Relaxed surfaces of NiTi11O24 (Pmmm)

Miller indices refer to the conventional cell with roughly a = 6.5 Å, b = 8.8 Å, c = 12.9 Å. A slab's termination, or an adsorbate's site, needn't be the most stable one. Unless it was free, the lattice is the bulk crystal's, which may come from another functional.

A (001) slab with H2O added as an adsorbate (2 H, 2 Ni, 49 O and 22 Ti atoms), relaxed in r2SCAN with the first 51 atoms held:
75
Lattice="6.4737 0 0 0 8.8405 0 0 0 26.9899" pbc="T T F"
O 0 0 6.222
O 0 2.947 6.225
O 0 5.894 6.225
Ti 0 1.472 7.3
O 2.032 1.473 7.279
O 4.442 1.473 7.279
Ti 0 4.42 7.301
O 2.032 4.42 7.28
O 4.442 4.42 7.28
Ti 0 7.368 7.3
O 2.032 7.368 7.279
O 4.442 7.368 7.279
Ti 3.237 0 7.575
Ti 3.237 2.947 7.58
Ti 3.237 5.893 7.58
O 0 0 8.755
O 0 2.948 8.758
O 0 5.893 8.758
O 3.237 0 9.412
O 3.237 2.947 9.412
O 3.237 5.893 9.412
Ti 0 0 10.674
O 1.263 1.478 10.674
Ti 3.237 1.466 10.674
O 5.21 1.478 10.674
Ti 0 2.949 10.674
O 1.264 4.42 10.674
Ti 3.237 4.42 10.674
O 5.21 4.42 10.674
Ti 0 5.892 10.674
O 1.263 7.362 10.674
Ti 3.237 7.375 10.674
O 5.21 7.362 10.674
O 3.237 0 11.937
O 3.237 2.947 11.937
O 3.237 5.893 11.937
O 0 0 12.653
O 0 2.952 12.681
O 0 5.888 12.681
Ti 3.237 0 13.924
Ti 0 1.475 13.927
O 1.971 1.473 13.911
O 4.503 1.473 13.911
Ti 3.237 2.95 13.895
O 1.973 4.42 13.906
O 4.501 4.42 13.906
Ti 3.237 5.891 13.895
Ti 0 7.366 13.927
O 1.971 7.367 13.911
O 4.503 7.367 13.911
Ti 0 4.42 13.992
O 0.04 0.01 15.197
O 0.022 2.929 15.252
O 0.028 5.89 15.276
O 3.211 2.948 15.83
O 3.161 5.895 15.823
O 3.207 8.839 15.822
Ni 6.437 2.955 17.029
Ti 0.06 8.837 17.006
O 5.251 4.359 17.103
Ni 6.398 5.869 17.115
O 5.233 7.39 17.127
Ti 3.164 4.413 17.19
Ti 3.24 7.358 17.215
O 1.174 1.533 17.287
Ti 3.246 1.517 17.263
O 5.259 1.506 17.261
O 1.107 4.399 17.3
O 1.165 7.324 17.312
O 3.219 2.993 18.343
O 3.419 5.861 18.342
O 3.204 8.839 18.317
H 5.032 5.849 18.976
O 6.038 5.895 19.005
H 6.354 5.057 19.372

A (001) slab with H2O added as an adsorbate (2 H, 2 Ni, 49 O and 22 Ti atoms), relaxed in r2SCAN with the first 51 atoms held:
75
Lattice="6.4737 0 0 0 8.8405 0 0 0 26.9899" pbc="T T F"
O 0 0 6.222
O 0 2.947 6.225
O 0 5.894 6.225
Ti 0 1.472 7.3
O 2.032 1.473 7.279
O 4.442 1.473 7.279
Ti 0 4.42 7.301
O 2.032 4.42 7.28
O 4.442 4.42 7.28
Ti 0 7.368 7.3
O 2.032 7.368 7.279
O 4.442 7.368 7.279
Ti 3.237 0 7.575
Ti 3.237 2.947 7.58
Ti 3.237 5.893 7.58
O 0 0 8.755
O 0 2.948 8.758
O 0 5.893 8.758
O 3.237 0 9.412
O 3.237 2.947 9.412
O 3.237 5.893 9.412
Ti 0 0 10.674
O 1.263 1.478 10.674
Ti 3.237 1.466 10.674
O 5.21 1.478 10.674
Ti 0 2.949 10.674
O 1.264 4.42 10.674
Ti 3.237 4.42 10.674
O 5.21 4.42 10.674
Ti 0 5.892 10.674
O 1.263 7.362 10.674
Ti 3.237 7.375 10.674
O 5.21 7.362 10.674
O 3.237 0 11.937
O 3.237 2.947 11.937
O 3.237 5.893 11.937
O 0 0 12.653
O 0 2.952 12.681
O 0 5.888 12.681
Ti 3.237 0 13.924
Ti 0 1.475 13.927
O 1.971 1.473 13.911
O 4.503 1.473 13.911
Ti 3.237 2.95 13.895
O 1.973 4.42 13.906
O 4.501 4.42 13.906
Ti 3.237 5.891 13.895
Ti 0 7.366 13.927
O 1.971 7.367 13.911
O 4.503 7.367 13.911
Ti 0 4.42 13.992
O 0.031 5.888 15.249
O 0.011 8.838 15.221
O 0.018 2.956 15.251
O 3.23 2.951 15.818
O 3.22 5.893 15.82
O 3.201 8.837 15.82
Ni 6.464 2.987 17.031
Ni 6.458 5.864 17.027
Ti 0.09 0.023 17.107
O 1.205 1.537 17.246
Ti 3.29 1.528 17.214
O 5.274 1.569 17.176
O 1.152 4.423 17.24
Ti 3.184 4.424 17.224
O 5.307 4.423 17.194
Ti 3.288 7.322 17.211
O 5.264 7.259 17.172
O 1.185 7.319 17.295
O 3.403 0.002 18.32
O 3.247 2.974 18.333
O 3.241 5.87 18.336
O 5.998 0.041 19.209
H 5.009 0.053 19.158
H 6.238 8.088 19.699

A (001) slab with H2O added as an adsorbate (2 H, 2 Ni, 49 O and 22 Ti atoms), relaxed in r2SCAN with the first 51 atoms held:
75
Lattice="6.4737 0 0 0 8.8405 0 0 0 26.9899" pbc="T T F"
O 3.237 0 6.184
O 3.237 2.98 6.161
O 3.237 5.861 6.161
O 1.191 1.515 7.234
Ti 3.237 1.51 7.246
O 5.283 1.515 7.234
O 1.191 7.326 7.234
Ti 3.237 7.33 7.246
O 5.283 7.326 7.234
O 1.157 4.42 7.269
Ti 3.237 4.42 7.276
O 5.316 4.42 7.269
Ni 0 2.972 7.442
Ni 0 5.868 7.442
Ti 0 0 7.492
O 3.237 0 8.681
O 3.237 2.942 8.678
O 3.237 5.898 8.678
O 0 2.952 9.241
O 0 5.888 9.241
O 0 0 9.316
Ti 0 4.42 10.498
Ti 3.237 0 10.566
Ti 0 1.475 10.563
O 1.971 1.473 10.579
O 4.503 1.473 10.579
Ti 3.237 2.95 10.595
O 1.973 4.42 10.584
O 4.501 4.42 10.584
Ti 3.237 5.891 10.595
Ti 0 7.366 10.563
O 1.971 7.367 10.579
O 4.503 7.367 10.579
O 0 0 11.837
O 0 2.952 11.809
O 0 5.888 11.809
O 3.237 0 12.553
O 3.237 2.947 12.553
O 3.237 5.893 12.553
Ti 0 0 13.815
O 1.263 1.478 13.815
Ti 3.237 1.466 13.815
O 5.21 1.478 13.815
Ti 0 2.949 13.815
O 1.264 4.42 13.815
Ti 3.237 4.42 13.815
O 5.21 4.42 13.815
Ti 0 5.892 13.815
O 1.263 7.362 13.815
Ti 3.237 7.375 13.815
O 5.21 7.362 13.815
O 3.26 2.958 15.116
O 3.268 5.884 15.113
O 3.245 8.836 15.14
O 6.456 2.955 15.738
O 6.442 5.89 15.741
O 6.429 8.837 15.739
Ti 3.246 2.948 16.93
Ti 3.248 5.889 16.924
Ti 3.201 0.004 17.047
O 2 1.519 17.11
O 1.997 7.306 17.106
Ti 6.456 1.478 17.167
Ti 0.002 4.411 17.203
O 2.034 4.421 17.236
Ti 6.461 7.345 17.169
O 4.444 1.47 17.251
O 4.456 4.415 17.259
O 4.432 7.368 17.306
O 0.013 2.932 18.274
O 0.017 5.9 18.279
O 0.124 8.839 18.286
H 1.695 0.047 19.12
O 2.686 0.083 19.176
H 2.969 8.187 19.727

A (001) slab with NH3 added as an adsorbate (3 H, 1 N, 2 Ni, 48 O and 22 Ti atoms), relaxed in r2SCAN with the first 51 atoms held:
76
Lattice="6.4737 0 0 0 8.8405 0 0 0 26.9899" pbc="T T F"
O 0 0 6.222
O 0 2.947 6.225
O 0 5.894 6.225
Ti 0 1.472 7.3
O 2.032 1.473 7.279
O 4.442 1.473 7.279
Ti 0 4.42 7.301
O 2.032 4.42 7.28
O 4.442 4.42 7.28
Ti 0 7.368 7.3
O 2.032 7.368 7.279
O 4.442 7.368 7.279
Ti 3.237 0 7.575
Ti 3.237 2.947 7.58
Ti 3.237 5.893 7.58
O 0 0 8.755
O 0 2.948 8.758
O 0 5.893 8.758
O 3.237 0 9.412
O 3.237 2.947 9.412
O 3.237 5.893 9.412
Ti 0 0 10.674
O 1.263 1.478 10.674
Ti 3.237 1.466 10.674
O 5.21 1.478 10.674
Ti 0 2.949 10.674
O 1.264 4.42 10.674
Ti 3.237 4.42 10.674
O 5.21 4.42 10.674
Ti 0 5.892 10.674
O 1.263 7.362 10.674
Ti 3.237 7.375 10.674
O 5.21 7.362 10.674
O 3.237 0 11.937
O 3.237 2.947 11.937
O 3.237 5.893 11.937
O 0 0 12.653
O 0 2.952 12.681
O 0 5.888 12.681
Ti 3.237 0 13.924
Ti 0 1.475 13.927
O 1.971 1.473 13.911
O 4.503 1.473 13.911
Ti 3.237 2.95 13.895
O 1.973 4.42 13.906
O 4.501 4.42 13.906
Ti 3.237 5.891 13.895
Ti 0 7.366 13.927
O 1.971 7.367 13.911
O 4.503 7.367 13.911
Ti 0 4.42 13.992
O 6.461 0.007 15.2
O 6.466 2.925 15.254
O 6.463 5.896 15.263
O 3.245 2.942 15.832
O 3.264 5.9 15.83
O 3.247 8.834 15.828
Ti 6.471 0.015 16.995
Ni 0.01 2.956 17.034
Ni 0.023 5.864 17.143
O 1.185 4.367 17.182
Ti 3.254 4.415 17.198
O 5.322 4.379 17.248
Ti 3.244 7.349 17.227
O 1.211 7.37 17.24
O 1.203 1.514 17.277
Ti 3.243 1.514 17.263
O 5.285 1.519 17.289
O 5.291 7.354 17.318
O 3.245 0.001 18.33
O 3.244 2.986 18.351
O 3.174 5.861 18.355
N 0.168 5.821 19.035
H 1.173 5.846 19.224
H 6.209 4.966 19.37
H 6.155 6.63 19.407

A (001) slab with NH3 added as an adsorbate (3 H, 1 N, 2 Ni, 48 O and 22 Ti atoms), relaxed in r2SCAN with the first 51 atoms held:
76
Lattice="6.4737 0 0 0 8.8405 0 0 0 26.9899" pbc="T T F"
O 0 0 6.222
O 0 2.947 6.225
O 0 5.894 6.225
Ti 0 1.472 7.3
O 2.032 1.473 7.279
O 4.442 1.473 7.279
Ti 0 4.42 7.301
O 2.032 4.42 7.28
O 4.442 4.42 7.28
Ti 0 7.368 7.3
O 2.032 7.368 7.279
O 4.442 7.368 7.279
Ti 3.237 0 7.575
Ti 3.237 2.947 7.58
Ti 3.237 5.893 7.58
O 0 0 8.755
O 0 2.948 8.758
O 0 5.893 8.758
O 3.237 0 9.412
O 3.237 2.947 9.412
O 3.237 5.893 9.412
Ti 0 0 10.674
O 1.263 1.478 10.674
Ti 3.237 1.466 10.674
O 5.21 1.478 10.674
Ti 0 2.949 10.674
O 1.264 4.42 10.674
Ti 3.237 4.42 10.674
O 5.21 4.42 10.674
Ti 0 5.892 10.674
O 1.263 7.362 10.674
Ti 3.237 7.375 10.674
O 5.21 7.362 10.674
O 3.237 0 11.937
O 3.237 2.947 11.937
O 3.237 5.893 11.937
O 0 0 12.653
O 0 2.952 12.681
O 0 5.888 12.681
Ti 3.237 0 13.924
Ti 0 1.475 13.927
O 1.971 1.473 13.911
O 4.503 1.473 13.911
Ti 3.237 2.95 13.895
O 1.973 4.42 13.906
O 4.501 4.42 13.906
Ti 3.237 5.891 13.895
Ti 0 7.366 13.927
O 1.971 7.367 13.911
O 4.503 7.367 13.911
Ti 0 4.42 13.992
O -0.001 2.928 15.202
O 6.465 5.918 15.196
O 6.456 8.837 15.234
O 3.256 0.011 15.889
O 3.245 2.937 15.901
O 3.256 5.89 15.924
Ti 6.468 0.031 17.043
Ti 3.194 4.315 17.1
Ni 0.026 5.845 17.12
Ti 3.155 7.472 17.115
Ni 0.013 2.977 17.156
O 5.271 1.488 17.347
O 1.207 4.417 17.343
O 1.244 7.338 17.296
O 1.225 1.466 17.351
Ti 3.263 1.499 17.437
O 5.318 4.435 17.425
O 5.271 7.325 17.454
O 3.278 3.022 18.433
O 3.268 8.8 18.422
O 3.201 5.894 18.602
H 4.975 6.64 18.918
N 4.32 5.966 19.424
H 4.751 5.035 19.469
H 4.032 6.308 20.339

A (001) slab with NH3 added as an adsorbate (3 H, 1 N, 2 Ni, 48 O and 22 Ti atoms), relaxed in r2SCAN with the first 51 atoms held:
76
Lattice="6.4737 0 0 0 8.8405 0 0 0 26.9899" pbc="T T F"
O 0 0 6.222
O 0 2.947 6.225
O 0 5.894 6.225
Ti 0 1.472 7.3
O 2.032 1.473 7.279
O 4.442 1.473 7.279
Ti 0 4.42 7.301
O 2.032 4.42 7.28
O 4.442 4.42 7.28
Ti 0 7.368 7.3
O 2.032 7.368 7.279
O 4.442 7.368 7.279
Ti 3.237 0 7.575
Ti 3.237 2.947 7.58
Ti 3.237 5.893 7.58
O 0 0 8.755
O 0 2.948 8.758
O 0 5.893 8.758
O 3.237 0 9.412
O 3.237 2.947 9.412
O 3.237 5.893 9.412
Ti 0 0 10.674
O 1.263 1.478 10.674
Ti 3.237 1.466 10.674
O 5.21 1.478 10.674
Ti 0 2.949 10.674
O 1.264 4.42 10.674
Ti 3.237 4.42 10.674
O 5.21 4.42 10.674
Ti 0 5.892 10.674
O 1.263 7.362 10.674
Ti 3.237 7.375 10.674
O 5.21 7.362 10.674
O 3.237 0 11.937
O 3.237 2.947 11.937
O 3.237 5.893 11.937
O 0 0 12.653
O 0 2.952 12.681
O 0 5.888 12.681
Ti 3.237 0 13.924
Ti 0 1.475 13.927
O 1.971 1.473 13.911
O 4.503 1.473 13.911
Ti 3.237 2.95 13.895
O 1.973 4.42 13.906
O 4.501 4.42 13.906
Ti 3.237 5.891 13.895
Ti 0 7.366 13.927
O 1.971 7.367 13.911
O 4.503 7.367 13.911
Ti 0 4.42 13.992
O 0.006 0 15.215
O 0.01 5.888 15.25
O 0.01 2.953 15.251
O 3.221 0 15.821
O 3.235 2.947 15.82
O 3.234 5.893 15.821
Ni 6.462 2.981 17.031
Ni 6.463 5.859 17.03
Ti 0.118 0 17.109
Ti 3.298 1.518 17.219
O 5.278 1.558 17.222
O 1.151 4.42 17.226
Ti 3.193 4.42 17.221
O 5.307 4.42 17.208
Ti 3.298 7.322 17.218
O 5.277 7.281 17.221
O 1.201 1.549 17.254
O 1.201 7.291 17.253
O 3.295 -0.001 18.319
O 3.242 2.975 18.34
O 3.241 5.866 18.339
N 6.224 8.838 19.306
H 5.208 0.001 19.408
H 0.128 0.815 19.769
H 0.125 8.016 19.764

A (001) slab with NH3 added as an adsorbate (3 H, 1 N, 2 Ni, 48 O and 22 Ti atoms), relaxed in r2SCAN with the first 51 atoms held:
76
Lattice="6.4737 0 0 0 8.8405 0 0 0 26.9899" pbc="T T F"
O 0 0 6.222
O 0 2.947 6.225
O 0 5.894 6.225
Ti 0 1.472 7.3
O 2.032 1.473 7.279
O 4.442 1.473 7.279
Ti 0 4.42 7.301
O 2.032 4.42 7.28
O 4.442 4.42 7.28
Ti 0 7.368 7.3
O 2.032 7.368 7.279
O 4.442 7.368 7.279
Ti 3.237 0 7.575
Ti 3.237 2.947 7.58
Ti 3.237 5.893 7.58
O 0 0 8.755
O 0 2.948 8.758
O 0 5.893 8.758
O 3.237 0 9.412
O 3.237 2.947 9.412
O 3.237 5.893 9.412
Ti 0 0 10.674
O 1.263 1.478 10.674
Ti 3.237 1.466 10.674
O 5.21 1.478 10.674
Ti 0 2.949 10.674
O 1.264 4.42 10.674
Ti 3.237 4.42 10.674
O 5.21 4.42 10.674
Ti 0 5.892 10.674
O 1.263 7.362 10.674
Ti 3.237 7.375 10.674
O 5.21 7.362 10.674
O 3.237 0 11.937
O 3.237 2.947 11.937
O 3.237 5.893 11.937
O 0 0 12.653
O 0 2.952 12.681
O 0 5.888 12.681
Ti 3.237 0 13.924
Ti 0 1.475 13.927
O 1.971 1.473 13.911
O 4.503 1.473 13.911
Ti 3.237 2.95 13.895
O 1.973 4.42 13.906
O 4.501 4.42 13.906
Ti 3.237 5.891 13.895
Ti 0 7.366 13.927
O 1.971 7.367 13.911
O 4.503 7.367 13.911
Ti 0 4.42 13.992
O 6.461 2.921 15.209
O 6.468 5.917 15.209
O 6.459 8.839 15.204
O 3.252 0.003 15.922
O 3.263 2.983 15.897
O 3.27 5.868 15.906
Ti 0.048 8.81 16.995
Ti 3.177 1.603 17.093
Ti 3.249 7.221 17.131
Ni 0.025 2.987 17.175
Ni 0.033 5.846 17.167
O 1.249 1.482 17.284
O 1.268 7.364 17.302
O 5.274 1.424 17.447
O 1.187 4.418 17.431
Ti 3.304 4.411 17.433
O 5.341 4.418 17.436
O 5.271 7.399 17.394
O 3.27 2.902 18.433
O 3.282 5.923 18.445
O 3.175 0.02 18.601
H 4.918 0.832 18.963
N 4.245 0.176 19.473
H 4.678 8.1 19.629
H 3.907 0.586 20.343

A (001) slab with NH3 added as an adsorbate (3 H, 1 N, 2 Ni, 48 O and 22 Ti atoms), relaxed in r2SCAN with the first 51 atoms held:
76
Lattice="6.4737 0 0 0 8.8405 0 0 0 26.9899" pbc="T T F"
O 3.237 0 6.184
O 3.237 2.98 6.161
O 3.237 5.861 6.161
O 1.191 1.515 7.234
Ti 3.237 1.51 7.246
O 5.283 1.515 7.234
O 1.191 7.326 7.234
Ti 3.237 7.33 7.246
O 5.283 7.326 7.234
O 1.157 4.42 7.269
Ti 3.237 4.42 7.276
O 5.316 4.42 7.269
Ni 0 2.972 7.442
Ni 0 5.868 7.442
Ti 0 0 7.492
O 3.237 0 8.681
O 3.237 2.942 8.678
O 3.237 5.898 8.678
O 0 2.952 9.241
O 0 5.888 9.241
O 0 0 9.316
Ti 0 4.42 10.498
Ti 3.237 0 10.566
Ti 0 1.475 10.563
O 1.971 1.473 10.579
O 4.503 1.473 10.579
Ti 3.237 2.95 10.595
O 1.973 4.42 10.584
O 4.501 4.42 10.584
Ti 3.237 5.891 10.595
Ti 0 7.366 10.563
O 1.971 7.367 10.579
O 4.503 7.367 10.579
O 0 0 11.837
O 0 2.952 11.809
O 0 5.888 11.809
O 3.237 0 12.553
O 3.237 2.947 12.553
O 3.237 5.893 12.553
Ti 0 0 13.815
O 1.263 1.478 13.815
Ti 3.237 1.466 13.815
O 5.21 1.478 13.815
Ti 0 2.949 13.815
O 1.264 4.42 13.815
Ti 3.237 4.42 13.815
O 5.21 4.42 13.815
Ti 0 5.892 13.815
O 1.263 7.362 13.815
Ti 3.237 7.375 13.815
O 5.21 7.362 13.815
O 3.234 0.003 15.134
O 3.226 2.959 15.115
O 3.227 5.887 15.114
O 0.009 2.952 15.74
O 0.009 5.883 15.741
O 0.016 8.837 15.742
Ti 3.233 2.963 16.923
Ti 3.235 5.9 16.923
Ti 3.236 0.012 17.062
O 2.023 1.505 17.248
O 4.459 1.526 17.183
Ti 6.472 1.522 17.179
O 4.443 4.432 17.247
Ti 0.001 4.462 17.205
O 4.46 7.34 17.181
Ti 0 7.402 17.177
O 2.023 7.36 17.247
O 2.023 4.434 17.26
O 6.429 0.019 18.289
O 6.466 2.961 18.285
O 6.465 5.921 18.285
N 3.505 0.009 19.282
H 4.517 0.011 19.41
H 3.112 0.825 19.736
H 3.115 8.031 19.734

A (001) slab (2 Ni, 48 O and 22 Ti atoms), relaxed in r2SCAN with the first 51 atoms held:
72
Lattice="6.4737 0 0 0 8.8405 0 0 0 26.9899" pbc="T T F"
O 0 0 6.222
O 0 2.947 6.225
O 0 5.894 6.225
Ti 0 1.472 7.3
O 2.032 1.473 7.279
O 4.442 1.473 7.279
Ti 0 4.42 7.301
O 2.032 4.42 7.28
O 4.442 4.42 7.28
Ti 0 7.368 7.3
O 2.032 7.368 7.279
O 4.442 7.368 7.279
Ti 3.237 0 7.575
Ti 3.237 2.947 7.58
Ti 3.237 5.893 7.58
O 0 0 8.755
O 0 2.948 8.758
O 0 5.893 8.758
O 3.237 0 9.412
O 3.237 2.947 9.412
O 3.237 5.893 9.412
Ti 0 0 10.674
O 1.263 1.478 10.674
Ti 3.237 1.466 10.674
O 5.21 1.478 10.674
Ti 0 2.949 10.674
O 1.264 4.42 10.674
Ti 3.237 4.42 10.674
O 5.21 4.42 10.674
Ti 0 5.892 10.674
O 1.263 7.362 10.674
Ti 3.237 7.375 10.674
O 5.21 7.362 10.674
O 3.237 0 11.937
O 3.237 2.947 11.937
O 3.237 5.893 11.937
O 0 0 12.653
O 0 2.952 12.681
O 0 5.888 12.681
Ti 3.237 0 13.924
Ti 0 1.475 13.927
O 1.971 1.473 13.911
O 4.503 1.473 13.911
Ti 3.237 2.95 13.895
O 1.973 4.42 13.906
O 4.501 4.42 13.906
Ti 3.237 5.891 13.895
Ti 0 7.366 13.927
O 1.971 7.367 13.911
O 4.503 7.367 13.911
Ti 0 4.42 13.992
O 6.472 0 15.212
O 0 2.943 15.264
O 0 5.898 15.264
O 3.239 0 15.809
O 3.238 2.94 15.81
O 3.238 5.901 15.811
Ti 6.468 0 17.024
Ni 0.003 2.971 17.053
Ni 0.003 5.87 17.053
Ti 3.235 1.512 17.242
O 1.16 4.42 17.217
Ti 3.241 4.421 17.209
O 5.319 4.421 17.216
Ti 3.235 7.33 17.242
O 1.192 1.519 17.275
O 5.285 1.52 17.274
O 1.192 7.322 17.274
O 5.284 7.32 17.275
O 3.239 0.001 18.305
O 3.24 2.983 18.327
O 3.237 5.858 18.327
